Relaxed structures: amorphous Ge28Sb18Se54

A learned potential made each cell by melting and quenching, and DFT then relaxed it at 0 K.

A cell of the glass, with its volume free (Ge28Sb18Se54), relaxed in r2SCAN+rVV10:
100
Lattice="14.1092 0 0 0 14.1092 0 0 0 14.1092" pbc="T T T"
Se 3.107 5.484 0.004
Se 6.803 4.897 0.144
Se 5.598 8.256 0.16
Se 13.34 6.014 0.366
Se 9.114 12.549 0.534
Sb 5.93 10.907 0.627
Sb 10.76 4.099 0.888
Ge 9.938 0.65 1.335
Se 0.292 2.379 1.414
Ge 7.389 6.868 1.525
Sb 12.403 11.655 1.647
Sb 8.138 3.196 1.664
Se 3.558 11.392 1.687
Sb 3.445 1.861 2
Se 5.713 0.504 2.079
Ge 0.212 4.658 2.051
Ge 2.399 5.61 2.292
Se 10.555 6.224 2.494
Ge 8.762 11.779 2.727
Se 12.013 13.937 2.925
Se 6.802 10.508 3.052
Se 10.589 10.367 3.19
Se 2.161 7.838 3.264
Sb 13.685 8.454 3.305
Se 0.188 10.987 3.319
Se 5.684 5.865 3.441
Se 2.251 0.2 3.636
Ge 3.946 4.183 3.595
Sb 14.047 1.401 3.827
Ge 7.654 4.508 4.004
Ge 6.619 0.494 4.235
Se 8.847 13.734 4.197
Se 13.648 4.834 4.297
Se 10.486 2.767 4.501
Ge 11.25 5.03 4.453
Se 6.675 2.66 5.395
Se 9.586 7.947 5.533
Se 5.112 8.619 5.623
Se 5.42 13.186 5.701
Ge 3.29 4.904 5.905
Ge 8.027 6.149 5.921
Se 13.217 8.531 5.943
Sb 12.258 11.157 6.074
Ge 1.465 6.667 6.19
Se 2.337 10.806 6.156
Se 2.314 2.745 6.481
Ge 9.168 2.412 6.592
Sb 11.309 6.46 6.764
Ge 3.055 8.599 6.828
Se 0.604 13.926 6.765
Se 10.886 13.816 6.858
Ge 6.184 7.163 7.211
Se 8.268 10.795 7.159
Se 9.177 4.8 7.585
Se 5.028 5.025 7.558
Sb 7.246 13.131 7.636
Sb 0.48 11.508 7.84
Ge 12.755 0.489 7.925
Se 12.888 2.951 8.113
Ge 10.508 10.666 8.084
Sb 3.703 0.071 8.231
Ge 1.185 3.441 8.439
Se 1.133 5.824 8.624
Se 5.246 12.142 9.041
Se 10.308 8.517 9.168
Se 3.745 8.702 9.185
Ge 6.442 8.732 9.309
Sb 5.691 1.658 9.709
Ge 3.486 6.27 9.89
Ge 10.835 12.255 9.987
Se 0.055 8.761 10.147
Se 9.523 2.79 10.165
Se 12.708 13.733 10.163
Se 1.975 0.136 10.281
Ge 2.051 2.484 10.569
Se 8.747 13.231 10.602
Ge 11.976 2.998 10.733
Se 6.594 6.689 10.809
Se 4.223 3.291 11.061
Se 11.748 5.505 11.098
Sb 11.818 8.37 11.331
Ge 1.754 7.436 11.431
Se 7.377 10.382 11.649
Ge 9.288 1.13 11.798
Sb 5.834 13.751 11.824
Se 11.346 11.071 12.048
Sb 14.093 11.294 11.98
Se 3.018 10.9 12.087
Se 0.577 3.198 12.311
Ge 7.261 8.258 12.428
Sb 9.438 5.156 12.525
Ge 0.984 5.544 12.88
Se 7.32 1.502 13.048
Se 11.167 1.112 13.223
Se 3.794 0.484 13.297
Se 9.321 7.626 13.553
Sb 2.32 8.857 13.673
Se 13.831 9.398 13.789
Ge 2.75 12.514 13.867
Se 0.459 13.146 13.971

A cell of the glass, with its volume free (Ge28Sb18Se54), relaxed in r2SCAN+rVV10:
100
Lattice="14.1661 0 0 0 14.1661 0 0 0 14.1661" pbc="T T T"
Se 11.562 11.386 0.048
Ge 14.11 2.756 0.226
Se 12.144 0.936 0.394
Se 1.838 1.021 0.391
Se 10.367 8.157 0.535
Sb 13.611 12.936 0.527
Ge 4.45 7.697 0.558
Se 0.253 9.214 0.746
Sb 3.674 2.811 1.256
Se 12.93 5.88 1.544
Sb 8.936 6.241 1.815
Se 5.5 1.076 1.855
Ge 10.87 10.002 1.908
Ge 10.365 0.537 2.217
Se 10.297 3.038 2.445
Sb 6.935 8.184 2.43
Sb 3.96 13.29 2.594
Se 6.702 4.333 2.839
Se 9.248 11.217 3.034
Ge 0.54 9.446 3.081
Se 0.439 2.703 3.21
Ge 0.159 5.056 3.212
Se 2.397 5.92 3.288
Se 1.083 11.747 3.337
Ge 11.512 6.799 3.407
Se 12.358 9.315 3.76
Ge 8.443 3.132 3.918
Se 5.797 12.155 3.999
Se 4.025 9.126 4.109
Sb 5.778 6.393 4.327
Se 11.868 0.143 4.356
Se 7.893 0.831 4.442
Ge 1.994 7.967 4.46
Ge 7.9 9.716 4.522
Se 3.076 0.363 4.825
Ge 12.156 2.698 5.149
Se 13.123 5.801 5.121
Ge 2.014 2.793 5.28
Se 9.318 4.408 5.737
Se 9.529 8.159 5.672
Sb 2.086 12.23 5.727
Ge 9.898 0.322 5.751
Ge 4.59 10.938 5.792
Ge 7.937 6.424 5.976
Se 5.306 3.247 6.126
Sb 0.535 7.76 6.702
Se 9.311 12.361 6.677
Se 14.093 2.471 6.825
Ge 13.953 13.875 7.069
Ge 6.932 1.754 7.237
Se 12.999 11.266 7.16
Sb 10.504 2.197 7.508
Se 1.748 5.734 7.677
Ge 2.97 1.313 7.765
Se 2.153 9.636 7.863
Se 5.125 0.018 8.124
Se 11.854 5.496 8.166
Sb 5.766 8.495 8.16
Ge 11.107 12.31 8.236
Se 7.387 6.407 8.343
Sb 4.923 4.545 8.377
Se 7.63 10.256 8.546
Ge 14.09 4.352 8.679
Se 11.969 0.302 8.794
Ge 10.512 8.914 8.878
Se 1.503 13.762 8.962
Se 13.084 8.381 9.424
Sb 0.305 10.636 9.373
Se 6.861 3.202 9.586
Se 3.244 2.781 9.774
Se 8.007 13.941 9.882
Se 10.755 11.112 10.239
Ge 11.09 5.582 10.398
Sb 5.477 1.162 10.494
Ge 7.245 11.669 10.462
Ge 4.27 8.498 10.649
Se 4.858 11.799 10.721
Se 10.004 3.552 10.79
Se 4.393 6.044 10.885
Se 9.919 7.596 10.958
Ge 1.032 4.712 11.351
Se 1.371 8.566 11.621
Sb 1.59 0.529 11.698
Se 13.956 2.431 11.723
Sb 12.893 8.353 12.049
Sb 9.701 14.045 11.981
Se 12.826 5.675 12.095
Se 13.938 12.87 12.109
Se 5.798 8.803 12.834
Sb 8.619 11.416 12.798
Ge 5.066 11.105 13.004
Ge 4.002 5.666 13.217
Se 8.262 1.474 13.423
Se 5.065 3.496 13.381
Sb 9.945 3.531 13.425
Se 8.252 5.478 13.555
Se 1.693 5.166 13.765
Ge 2.374 8.948 13.823
Se 2.969 11.316 13.984
Se 6.623 12.452 14.123

A cell of the glass, with its volume free (Ge28Sb18Se54), relaxed in r2SCAN+rVV10:
100
Lattice="14.1219 0 0 0 14.1219 0 0 0 14.1219" pbc="T T T"
Se 11.215 4.79 0.255
Se 1.771 0.109 0.419
Ge 9.627 6.689 0.454
Ge 0.799 7.662 0.516
Sb 5.666 6.095 0.622
Sb 10.975 12.451 0.818
Ge 4.007 13.028 0.801
Sb 8.855 2.007 0.883
Sb 2.507 9.793 1.459
Sb 2.216 3.799 1.556
Se 11.102 8.097 1.736
Se 7.607 9.939 1.719
Se 14.1 10.953 1.719
Se 4.762 1.244 1.882
Se 7.93 5.835 2.013
Ge 9.957 10.243 1.954
Se 0.781 5.797 2.319
Se 4.833 8.032 2.294
Ge 0.485 13.45 2.625
Se 4.495 4.36 2.819
Se 11.085 0.01 2.876
Ge 7.051 1.308 2.857
Se 7.3 13.069 3.255
Se 1.44 2.287 3.574
Se 2.778 12.849 3.689
Ge 3.453 1.016 3.93
Ge 4.068 6.415 3.956
Ge 14.029 10.2 4.035
Sb 7.455 7.896 4.133
Se 2.183 9.478 4.25
Ge 9.511 12.993 4.215
Se 9.998 10.677 4.363
Se 10.252 3.024 4.728
Se 12.677 8.401 4.687
Se 6.882 2.524 4.892
Se 9.626 6.661 5.005
Sb 1.694 6.776 5.163
Se 13.514 12.142 5.241
Sb 12.607 4.086 5.366
Se 6.001 6.098 5.386
Ge 1.889 12.044 5.995
Sb 4.895 1.377 6.155
Se 2.264 4.295 6.319
Se 4.697 11.239 6.414
Ge 6.362 13.119 6.356
Se 9.664 13.622 6.526
Ge 10.778 1.611 6.612
Se 13.134 1.828 6.572
Se 7.591 9.474 6.567
Ge 9.197 4.712 6.887
Ge 9.603 8.138 6.966
Sb 11.923 9.702 6.958
Se 1.866 0.203 7.175
Se 2.999 7.838 7.246
Se 11.589 5.396 7.358
Ge 6.183 7.687 7.772
Ge 2.952 5.636 8.116
Se 13.524 8.129 8.267
Se 8.578 6.716 8.642
Ge 3.91 10.974 8.62
Se 9.905 2.362 8.708
Se 1.466 10.898 8.944
Ge 6.29 13.672 8.858
Se 5.07 5.075 9.034
Ge 0.882 13.239 9.001
Se 12.6 13.347 9.123
Sb 4.14 2.701 9.619
Se 1.193 5.2 9.69
Se 10.611 9.975 9.675
Se 6.569 1.778 9.777
Ge 11.922 3.517 9.797
Se 5.011 9.302 9.816
Se 4.149 13.042 9.815
Se 7.722 12.214 10.21
Ge 12.422 8.503 10.326
Ge 13.025 1.207 10.693
Se 1.334 0.533 10.9
Se 11.574 6.383 11.041
Ge 1.968 8.897 11.178
Sb 9.366 13.907 11.415
Sb 11.38 11.809 11.479
Sb 7.947 4.321 11.597
Ge 2.005 4.841 11.883
Sb 5.316 11.545 11.886
Sb 8.799 7.122 12.03
Se 13.753 9.414 12.067
Se 3.815 3.333 12.182
Sb 10.405 3.113 12.295
Se 0.046 3.859 12.784
Se 2.759 10.651 12.818
Ge 0.488 12.967 12.786
Se 12.499 0.399 12.938
Se 6.399 7.983 12.888
Se 2.641 6.882 13.043
Se 9.874 10.05 13.017
Se 5.23 13.939 12.96
Ge 13.039 6.097 13.138
Ge 7.47 10.334 13.455
Se 6.837 3.205 13.735
Sb 8.363 13.389 14.075

A cell of the glass, with its volume free (Ge28Sb18Se54), relaxed in r2SCAN+rVV10:
100
Lattice="14.2455 0 0 0 14.2455 0 0 0 14.2455" pbc="T T T"
Ge 10.856 11.871 0.177
Sb 6.445 2.046 0.386
Sb 8.279 7.006 0.624
Se 10.404 14.144 0.597
Ge 2.849 5.388 0.689
Se 5.86 9.046 1.442
Ge 0.381 1.864 1.491
Ge 13.836 7.351 1.465
Se 2.152 14.127 1.743
Sb 8.483 9.575 1.832
Se 2.211 7.718 1.893
Se 5.833 14.158 1.889
Sb 1.82 11.468 1.952
Se 11.73 10.797 2.112
Se 2.264 3.455 2.262
Se 13.23 5.17 2.462
Se 9.456 2.283 2.865
Se 6.1 4.55 2.996
Ge 8.081 5.955 3.071
Sb 4.516 11.439 3.209
Sb 8.283 12.662 3.361
Sb 11.228 12.932 3.586
Sb 4.478 1.083 3.837
Se 13.246 1.919 3.755
Ge 9.696 4.338 4.026
Ge 11.794 5.592 4.286
Se 10.767 7.683 4.278
Ge 2.347 7.98 4.252
Ge 0.802 3.855 4.419
Se 0.41 12.656 4.393
Ge 8.402 0.835 4.472
Se 0.056 8.548 4.702
Se 7.19 7.279 4.933
Se 4.103 9.454 4.872
Se 3.976 13.149 5.117
Ge 0.181 0.592 5.36
Se 2.959 6.035 5.436
Se 6.495 1.692 5.609
Sb 6.212 4.704 5.598
Se 11.306 11.139 5.58
Se 7.725 11.643 5.695
Se 2.053 1.923 5.765
Se 10.083 0.613 6.18
Se 8.861 4.378 6.286
Se 12.85 5.077 6.355
Ge 9.314 7.065 6.391
Sb 13.791 11.629 6.648
Ge 14.109 7.173 6.745
Sb 9.62 12.514 7.199
Se 13.309 14.104 7.36
Se 12.376 8.597 7.704
Se 2.534 9.399 7.731
Ge 2.243 6.795 7.769
Se 4.578 2.796 7.903
Sb 4.91 11.579 8.107
Ge 2.424 4.003 8.383
Se 5.354 6.73 8.448
Se 2.463 13.944 8.385
Se 7.09 10.401 8.836
Ge 7.506 7.948 8.865
Se 6.171 13.673 9.065
Se 0.667 2.437 9.154
Ge 4.338 0.9 9.291
Se 8.238 2.097 9.572
Ge 12.192 7.46 9.754
Se 0.182 11.393 9.996
Se 10.39 5.923 10.064
Se 0.029 6.356 10.131
Sb 1.99 9.405 10.229
Sb 13.206 3.953 10.283
Ge 1.941 12.897 10.428
Ge 5.351 5.579 10.514
Se 3.838 11.319 10.653
Ge 11.704 12.757 10.667
Ge 6.764 3.537 10.768
Se 3.2 4.371 10.785
Se 9.253 12.796 11.03
Se 12.281 0.889 11.283
Ge 4.645 2.341 11.359
Se 11.579 9.075 11.359
Ge 8.718 0.738 11.655
Sb 7.396 8.175 11.682
Sb 10.31 2.86 11.92
Ge 9.944 7.411 11.961
Se 1.624 0.157 12.178
Se 3.924 8.113 12.491
Se 6.631 0.273 12.705
Se 7.912 4.064 12.821
Ge 5.721 6.367 12.846
Se 12.659 11.91 12.912
Sb 14.159 3.499 13.068
Sb 5.379 10.09 13.321
Se 3.99 2.487 13.689
Se 0.647 5.961 13.7
Ge 12.691 0.354 13.765
Se 8.909 10.696 13.755
Se 2.731 11.13 13.782
Ge 3.465 13.675 13.758
Se 10.746 6.55 14.049
Se 11.805 3.06 14.173

A cell of the glass, with its volume free (Ge28Sb18Se54), relaxed in r2SCAN+rVV10:
100
Lattice="14.2167 0 0 0 14.2167 0 0 0 14.2167" pbc="T T T"
Ge 12.245 1.425 0.033
Ge 0.812 5.677 0.084
Sb 6.147 5.967 0.104
Se 5.2 13.983 0.101
Se 3.79 8.453 0.224
Ge 13.487 8.732 0.199
Se 8.97 12.946 0.603
Se 1.585 0.308 1.013
Ge 10.071 0.801 1.115
Se 12.923 5.512 1.278
Ge 0.198 2.384 1.371
Ge 2.691 6.674 1.373
Se 4.678 3.111 1.465
Se 6.571 10.522 1.696
Se 8.438 2.426 1.83
Sb 3.76 0.712 2.286
Se 8.209 7.298 2.333
Sb 4.011 10.054 2.349
Ge 11.677 11.987 2.349
Se 1.218 8.132 2.643
Sb 6.722 12.989 2.768
Se 11.568 0.134 2.938
Ge 1.731 3.883 3.047
Sb 4.178 5.244 3.049
Ge 13.763 6.584 3.232
Se 13.89 11.465 3.29
Ge 9.797 10.564 3.648
Ge 7.126 9.051 3.75
Se 4.692 8.31 4.103
Se 12.101 7.889 4.294
Se 2.079 1.823 4.358
Sb 9.2 6.135 4.381
Se 4.834 12.423 4.618
Se 8.541 12.512 4.56
Se 0.28 4.927 4.693
Ge 13.015 10.026 4.928
Se 6.925 4.908 5.014
Se 6.328 1.213 5.088
Se 13.231 1.378 5.702
Se 10.048 2.964 5.733
Se 11.049 10.913 5.801
Ge 7.702 2.898 6.027
Ge 6.58 11.294 5.993
Sb 10.85 0.57 6.295
Sb 8.643 8.202 6.38
Se 0.547 9.937 6.562
Ge 2.493 2.34 6.678
Se 3.551 4.46 6.67
Sb 0.226 12.534 7.012
Ge 6.028 0.619 7.429
Ge 0.096 2.591 7.48
Ge 7.206 6.11 7.518
Se 10.746 7.084 7.519
Se 3.789 10.556 7.462
Se 13.244 4.833 7.646
Se 5.034 7.275 7.55
Sb 1.054 6.612 7.802
Se 7.171 12.842 7.927
Ge 3.65 0.722 8.192
Se 7.112 2.591 8.326
Sb 2.613 12.449 8.792
Ge 11.716 0.428 8.893
Sb 5.817 9.5 8.916
Se 12.658 12.38 8.928
Sb 13.457 8.661 9.025
Sb 4.217 4.71 9.198
Se 10.514 3.744 9.289
Se 9.546 9.887 9.498
Se 13.768 1.623 9.631
Ge 10.02 7.568 9.711
Se 3.048 2.341 9.882
Se 2.014 5.887 10.049
Sb 12.793 4.404 10.347
Se 8.097 6.272 10.307
Se 1.413 9.355 10.321
Se 9.944 0.182 10.554
Se 5.438 0.043 10.738
Ge 5.25 11.823 10.688
Se 11.997 7.094 10.978
Ge 9.829 2.466 11.181
Se 5.096 8.465 11.246
Sb 1.011 11.592 11.572
Sb 9.468 10.809 11.95
Se 7.684 2.964 12.118
Ge 7.087 7.499 12.174
Ge 3.534 0.048 12.447
Se 3.452 11.601 12.502
Se 6.797 11.408 12.555
Se 11.507 3.229 12.704
Se 4.213 5.223 12.679
Se 0.525 7.38 12.736
Se 12.089 10.157 12.652
Se 12.802 13.802 12.772
Ge 7.348 13.848 12.855
Se 8.958 8.61 13.2
Ge 3.633 2.95 13.338
Se 1.016 3.465 13.381
Sb 8.605 4.27 14.149
Se 0.713 10.909 14.212
Ge 12.669 11.913 14.193

A cell of the glass, with its volume free (Ge28Sb18Se54), relaxed in r2SCAN+rVV10:
100
Lattice="14.2333 0 0 0 14.2333 0 0 0 14.2333" pbc="T T T"
Se 9.882 5.876 0.312
Se 6.776 0.329 0.417
Ge 12.646 10.596 0.351
Sb 13.382 6.866 0.556
Sb 1.845 5.935 0.762
Sb 2.733 8.736 0.854
Sb 12.123 1.478 0.97
Ge 4.844 5.503 1.148
Se 9.474 12.723 1.276
Ge 4.873 1.163 1.507
Ge 3.293 13.548 1.492
Se 1.277 0.699 1.638
Se 12.954 3.874 1.604
Se 11.046 9.25 1.599
Se 13.724 12.163 1.738
Ge 6.973 12.658 2.139
Se 6.782 4.2 2.198
Se 5.098 7.958 2.21
Sb 10.804 5.06 2.655
Sb 9.187 2.527 2.939
Ge 10.108 11.079 2.864
Se 3.815 11.756 3.017
Se 0.357 9.007 3.274
Se 11.329 1.005 3.384
Ge 1.794 5.758 3.414
Se 2.505 3.511 3.861
Se 8.086 10.462 3.941
Sb 5.437 1.914 4.033
Ge 3.829 7.092 4.099
Se 7.127 14.226 4.236
Ge 7.143 5.164 4.347
Se 8.771 6.826 4.366
Se 11.748 11.527 4.533
Sb 0.072 2.801 4.58
Sb 12.343 8.91 4.641
Sb 13.946 5.612 5.099
Ge 3.394 12.68 5.141
Ge 1.352 9.733 5.303
Se 3.278 0.778 5.385
Se 8.227 3.303 5.444
Se 5.178 5.742 5.562
Se 3.55 8.949 5.638
Se 1.253 12.031 5.867
Ge 9.81 5.405 6.34
Sb 9.164 10.514 6.342
Se 5.078 12.046 6.723
Se 13.855 9.097 6.803
Se 10.213 0.42 7.038
Ge 5.212 0.351 7.344
Ge 0.108 2.557 7.304
Sb 1.644 5.877 7.291
Se 7.099 9.197 7.265
Se 10.665 7.806 7.63
Sb 8.184 13.044 7.588
Se 2.19 3.459 8.04
Se 7.877 5.436 7.959
Se 12.49 3.902 8.106
Se 14.138 0.305 8.231
Ge 8.424 7.658 8.522
Ge 11.846 14.178 8.763
Ge 13.698 5.9 8.856
Ge 3.598 11.615 8.91
Se 11.667 11.802 9.098
Se 3.448 14.162 9.107
Sb 9.447 2.505 9.228
Ge 12.428 8.033 9.446
Se 4.687 7.206 9.746
Se 7.299 1.205 9.88
Sb 9.073 11.434 9.863
Se 5.822 11.192 10.133
Se 4.651 3.463 10.45
Se 11.057 1.032 10.692
Se 8.403 8.147 10.814
Se 0.742 5.648 10.915
Se 0.919 12.074 10.892
Ge 13.158 10.606 11.024
Se 8.805 4.422 11.212
Ge 3.999 1.071 11.398
Se 11.331 7.25 11.504
Sb 5.889 8.841 11.484
Se 1.58 1.627 11.747
Sb 3.784 5.965 11.836
Ge 13.959 14.015 11.789
Sb 6.703 2.838 11.912
Se 8.609 12.939 11.989
Se 12.389 3.664 12.185
Ge 13.099 5.931 12.335
Ge 6.001 12.7 12.433
Se 3.182 8.614 12.561
Se 11.769 11.833 12.776
Ge 10.261 4.022 13.128
Se 6.054 5.922 13.25
Se 0.019 9.114 13.624
Ge 8.823 10.92 13.599
Se 2.829 12.328 13.767
Se 6.33 10.785 14.006
Ge 1.574 2.646 14.111
Ge 0.572 13.288 14.115
Se 9.679 2.002 14.231
Se 4.072 2.806 14.218
